Relaxed structures: amorphous Si86Zr14 oxynitride with 76% N

A learned potential made each cell by melting and quenching, and DFT then relaxed it at 0 K.

A cell of the glass, with its volume free (N44O14Si34Zr6), relaxed in r2SCAN+rVV10:
98
Lattice="10.3465 0 0 0 10.3465 0 0 0 10.3465" pbc="T T T"
Si 0.605 2.278 0.129
Zr 6.141 2.63 0.132
N 1.927 3.444 0.146
N 1.82 8.371 0.198
N 1.41 0.715 0.305
N 8.589 6.865 0.347
O 7.576 1.04 0.363
N 9.494 3.182 0.446
Si 7.182 5.825 0.637
N 4.318 3.639 0.915
N 4.554 9.055 0.981
Si 6.148 8.399 1.088
Si 8.936 8.324 1.155
N 7.22 4.251 1.258
Si 2.975 8.476 1.41
Si 2.769 3.437 1.582
N 6.067 6.743 1.562
O 5.901 1.794 1.906
Si 8.736 3.788 1.85
O 3.209 6.93 1.863
N 7.512 9.006 1.958
Si 1.873 0.723 2.069
O 0.543 1.846 2.087
O 10.123 8.182 2.215
O 2.997 1.951 2.322
N 2.261 9.484 2.549
O 9.611 4.936 2.624
Zr 7.293 0.558 2.733
O 2.324 4.489 2.736
N 8.558 2.548 3.139
Si 2.899 5.979 3.099
Si 5.648 6.654 3.21
Zr 4.954 2.822 3.308
O 4.453 5.546 3.532
Si 10.149 1.814 3.556
N 9.339 0.237 3.743
O 5.262 8.218 3.755
Zr 0.663 8.815 3.784
O 1.439 0.742 4.004
N 1.783 6.698 4.145
N 5.693 0.955 4.173
Zr 10.314 5.146 4.443
N 6.385 3.691 4.475
N 6.789 6.543 4.478
N 0.607 3.012 4.556
Si 7.976 2.999 4.743
O 9.514 7.249 4.683
Si 6.35 8.126 5.032
Si 1.875 1.962 5.056
N 3.57 2.482 5.136
Si 6.974 5.098 5.327
Si 8.86 0.013 5.359
N 8.585 4.485 5.402
N 7.626 9.189 5.524
Si 4.831 1.24 5.573
N 8.242 1.632 5.848
Si 2.172 6.883 5.816
N 10.225 9.351 5.976
O 3.332 5.788 6.095
N 2.581 8.541 6.156
Si 9.664 7.651 6.269
N 0.606 6.491 6.535
N 1.455 1.183 6.553
N 5.671 8.265 6.62
Zr 4.21 4.098 6.698
N 4.102 0.219 6.755
N 6.076 5.056 6.751
Si 1.35 9.789 6.807
N 5.647 2.086 6.911
Si 4.106 8.881 6.987
O 1.382 4.032 7.17
Si 7.242 8.887 7.247
Si 7.322 1.726 7.332
N 8.49 7.623 7.592
Si 1.422 2.448 7.711
Si 0.91 5.485 7.926
N 7.624 0.119 8.006
Si 4.405 1.377 8.005
N 3.096 2.534 8.249
Si 6.469 4.544 8.276
N 1.207 9.194 8.359
N 7.606 3.096 8.479
N 9.676 5.159 8.606
N 2.177 6.241 8.69
N 3.891 8.621 8.662
N 0.109 2.322 8.754
N 4.97 3.96 8.834
Si 8.566 6.482 8.968
Si 2.323 7.88 8.993
Si 9.246 3.527 9.109
N 7.038 5.752 9.257
N 4.982 0.903 9.483
Si 3.514 3.56 9.677
Si 4.886 9.556 9.715
Si 7.862 10.118 9.713
N 6.555 8.928 9.789
Si 0.773 9.627 9.968
N 9.384 9.446 10.237

A cell of the glass, with its volume free (N44O14Si34Zr6), relaxed in r2SCAN+rVV10:
98
Lattice="10.4898 0 0 0 10.4898 0 0 0 10.4898" pbc="T T T"
N 2.138 7.102 0.199
O 0.074 9.578 0.21
O 7.311 7.494 0.439
N 1.457 2.277 0.487
N 6.76 2.984 0.542
Si 8.129 1.9 0.593
Si 3.07 2.682 0.655
Si 9.175 4.707 0.811
Si 3.629 8.116 0.791
Si 4.448 5.307 0.981
N 9.441 2.993 1.059
N 2.93 4.5 1.051
Si 1.71 5.83 1.247
N 3.546 9.587 1.527
N 0.138 5.179 1.552
N 8.04 0.647 1.712
N 4.381 6.811 1.699
Si 0.449 2.386 1.841
O 9.696 7.488 1.788
Si 6.761 4.025 1.929
N 7.914 5.331 1.859
Si 7.993 7.15 1.899
Zr 9.608 9.746 1.964
N 3.59 1.94 2.127
O 5.213 4.457 2.172
Si 4.103 0.312 2.495
N 0.252 0.895 2.598
O 5.685 0.439 2.843
N 1.911 6.711 2.769
Si 7.092 1.181 3.007
N 7.074 2.925 3.111
Si 0.307 7.289 3.11
N 7.711 8.308 3.078
N 1.085 3.349 3.158
Si 3.603 6.784 3.291
Zr 3.213 3.712 3.42
Si 10.343 4.519 3.4
N 0.192 8.886 3.705
O 4.406 8.072 3.816
N 10.11 6.049 4.133
Zr 1.512 0.946 4.158
N 3.78 5.525 4.444
N 3.619 0.012 4.459
N 7.758 1.2 4.622
Si 7.781 2.996 4.625
N 9.382 3.587 4.634
Si 7.36 8.333 4.709
N 2.941 2.43 4.826
O 6.942 6.761 5.117
Si 4.401 9.051 5.079
N 6.106 9.413 5.348
Si 10.364 8.891 5.367
Si 3.885 1.323 5.636
Si 6.758 0.47 5.793
N 6.876 4.014 5.762
N 8.685 8.871 5.779
Si 10.31 6.084 5.857
N 5.504 1.618 6.011
O 0.547 1.841 5.994
N 1.175 9.948 6.028
Si 10.249 3.289 6.101
N 0.65 7.522 6.104
N 0.748 4.692 6.299
Si 7.248 5.661 6.258
N 3.565 8.149 6.291
Zr 4.134 5.925 6.431
Si 1.952 8.465 6.746
Si 5.759 3.144 6.773
N 8.833 5.848 6.901
Si 1.417 0.818 7.083
N 4.257 3.81 7.141
N 7.735 0.5 7.23
N 3.091 1.178 7.186
O 6.086 5.992 7.415
Si 8.271 9.342 7.436
N 9.262 3.169 7.582
Si 1.517 4.829 7.858
N 2.674 6.046 7.957
Si 3.354 2.684 8.112
O 7.067 8.483 8.095
Si 7.997 1.918 8.157
N 6.56 2.899 8.294
N 1.788 3.25 8.329
Si 9.23 4.844 8.252
O 9.568 9.031 8.328
N 1.741 8.612 8.452
N 0.694 0.622 8.552
O 0.228 5.224 8.827
Si 2.691 7.342 9.106
Si 0.416 9.525 9.124
Zr 6.203 7.212 9.297
Zr 0.171 2.346 9.434
N 8.672 1.46 9.585
N 4.301 7.856 9.637
N 4.116 2.611 9.728
Si 5.712 3.307 9.73
O 8.521 4.943 9.739
O 5.375 5.021 10.096

A cell of the glass, with its volume free (N44O14Si34Zr6), relaxed in r2SCAN+rVV10:
98
Lattice="10.5291 0 0 0 10.5291 0 0 0 10.5291" pbc="T T T"
Si 3.799 1.767 0.027
Si 10.328 7.151 0.025
O 10.184 8.81 0.011
N 2.407 2.871 0.202
Si 6.981 2.212 0.317
N 9.209 5.909 0.337
N 7.404 3.889 0.51
Si 2.831 4.517 0.69
N 5.325 2.157 0.857
Si 3.253 9.391 0.919
N 3.532 0.543 1.227
N 10.484 3.039 1.348
N 8.05 1.349 1.373
N 4.37 4.705 1.433
Si 6.181 4.763 1.437
N 7.736 8.748 1.401
O 0.573 7.075 1.478
O 4.348 8.354 1.495
N 1.702 9.486 1.561
N 6.467 6.415 1.677
Zr 1.498 1.042 2.004
O 1.821 4.915 1.985
Si 7.554 10.342 2.007
Si 4.79 1.232 2.233
Si 9.241 2.289 2.233
Zr 10.098 5.125 2.237
Si 1.223 8.233 2.534
N 5.933 0.081 2.604
Si 7.544 7.432 2.579
N 6.124 4.023 3.049
Zr 4.61 7.019 3.038
Si 4.417 3.943 3.094
N 10.123 1.132 3.159
N 8.92 6.619 3.176
N 2.467 7.351 3.236
N 3.847 2.328 3.281
N 8.902 3.668 3.3
Si 2.169 5.718 3.505
O 0.074 8.864 3.531
N 6.367 7.965 3.735
N 8.068 10.086 3.706
O 2.113 0.563 3.862
Si 9.727 10.174 3.878
N 3.613 5.055 4.043
Si 6.408 9.646 3.959
Si 7.386 3.963 4.192
N 0.716 5.457 4.353
Si 2.672 1.89 4.61
O 7.576 2.617 5.067
N 1.364 2.867 5.1
Zr 9.322 6.282 5.14
N 5.286 9.949 5.123
Zr 9.644 2.337 5.187
N 7.351 5.426 5.17
O 10.047 0.087 5.469
N 4.421 7.073 5.463
Si 1.089 4.417 5.755
O 3.587 1.579 5.906
Si 6.127 6.327 5.931
Si 4.961 8.587 6.142
Si 4.747 0.531 6.281
N 9.977 4.344 6.344
N 9.628 7.956 6.367
Si 3.725 6.005 6.716
N 6.443 7.853 6.677
Si 9.556 9.677 6.712
N 2.145 5.204 6.922
N 5.987 1.442 7.012
N 5.275 5.265 6.992
N 8.993 2.039 7.2
N 4.127 9.674 7.189
N 7.978 10.085 7.238
Si 7.613 1.169 7.643
Si 9.211 3.637 7.735
Si 7.169 8.728 7.934
O 3.301 6.968 8.034
Si 9.857 7.797 8.074
N 10.527 9.513 8.102
N 7.85 4.554 8.372
Si 6.101 4.835 8.43
Si 5.509 1.981 8.532
Si 1.979 6.092 8.494
N 8.302 7.768 8.821
Si 4.401 9.801 8.848
O 5.179 3.527 8.881
N 0.48 6.843 8.933
N 4.211 1.03 9.092
N 7.055 1.631 9.247
N 5.962 9.122 9.15
N 10.003 3.622 9.313
O 5.946 5.922 9.609
Si 0.147 10.055 9.654
O 3.234 9.201 9.825
O 2.405 5.4 9.926
Si 8.611 4.581 9.967
N 0.565 0.954 10.284
Si 0.524 2.659 10.316
Zr 6.796 7.63 10.37

A cell of the glass, with its volume free (N44O14Si34Zr6), relaxed in r2SCAN+rVV10:
98
Lattice="10.5396 0 0 0 10.5396 0 0 0 10.5396" pbc="T T T"
Si 6.658 7.193 0.043
Zr 4.871 4.255 0.139
O 1.937 1.818 0.16
Si 9.561 8.42 0.329
Si 7.311 0.329 0.593
N 8.662 9.805 0.657
Si 9.599 0.732 0.817
N 6.085 5.798 0.784
O 5.953 8.387 0.856
O 3.063 4.08 1.051
O 8.55 4.76 1.136
N 2.732 10.063 1.145
N 8.285 1.631 1.391
Si 1.061 6.65 1.474
Si 1.845 0.962 1.552
N 6.056 3.381 1.583
N 10.485 7.936 1.718
N 0.292 0.296 1.831
Si 7.064 4.791 1.799
N 6.156 0.133 1.858
N 2.59 7.287 2.131
Si 5.784 9.091 2.316
Si 2.86 8.992 2.439
Si 2.4 3.893 2.498
Zr 6.835 1.875 2.747
Si 0.117 9.328 2.711
N 1.913 2.27 2.881
N 1.122 5.311 2.875
O 4.343 8.995 3.069
N 7.138 5.179 3.526
Si 2.604 6.258 3.501
N 6.708 8.211 3.468
N 3.449 4.758 3.554
N 1.623 9.408 3.594
N 9.347 9.321 3.762
Si 6.585 6.668 4.291
O 10.282 1.308 4.454
Si 1.202 2.098 4.519
N 7.922 2.523 4.494
Si 7.916 8.787 4.555
Si 0.724 5.294 4.712
Si 7.06 3.961 4.788
N 5.381 3.32 4.917
O 5.126 6.114 4.851
O 5.245 0.551 4.982
Si 4.311 4.643 4.982
Si 9.711 10.408 5.02
N 1.984 6.552 5.11
Si 1.771 9.879 5.24
N 1.1 3.679 5.292
O 9.828 5.691 5.257
N 2.096 1.047 5.538
N 7.751 7.281 5.459
N 7.983 10.391 5.48
Si 8.028 1.601 5.919
N 3.115 9.055 5.909
Si 5.206 1.932 5.97
N 0.277 9.668 6.041
Si 4.483 10.089 6.148
N 7.456 4.665 6.299
Si 8.585 5.998 6.301
N 3.455 4.354 6.5
Si 2.732 7.445 6.56
N 6.66 2.096 6.901
Si 1.811 3.897 6.892
N 5.624 9.156 6.924
N 4.187 1.08 7.091
N 4.258 6.78 7.191
Si 2.497 1.161 7.277
N 9.015 1.255 7.342
Si 6.936 3.746 7.724
O 1.058 5.077 7.725
Zr 7.11 10.333 7.738
Si 4.235 5.187 7.815
N 8.97 6.198 7.931
N 1.74 2.549 7.963
N 1.846 7.546 8.037
Si 5.114 7.982 8.041
Zr 10.339 10.107 8.033
N 8.586 9.024 8.071
N 1.911 10.5 8.312
N 5.515 4.313 8.506
Si 8.161 7.499 8.591
Si 8.564 1.877 8.947
N 8.191 3.522 8.865
Si 1.702 6.088 8.903
N 6.454 7.386 8.887
O 3.212 5.292 9.143
O 4.207 8.683 9.195
N 7.202 0.883 9.516
Si 0.942 2.364 9.534
Zr 2.348 9.119 9.63
N 10.053 1.306 9.724
Zr 9.359 5.039 9.847
O 0.179 8.954 9.811
O 0.315 3.756 9.978
N 8.444 7.218 10.336
N 0.907 6.251 10.392
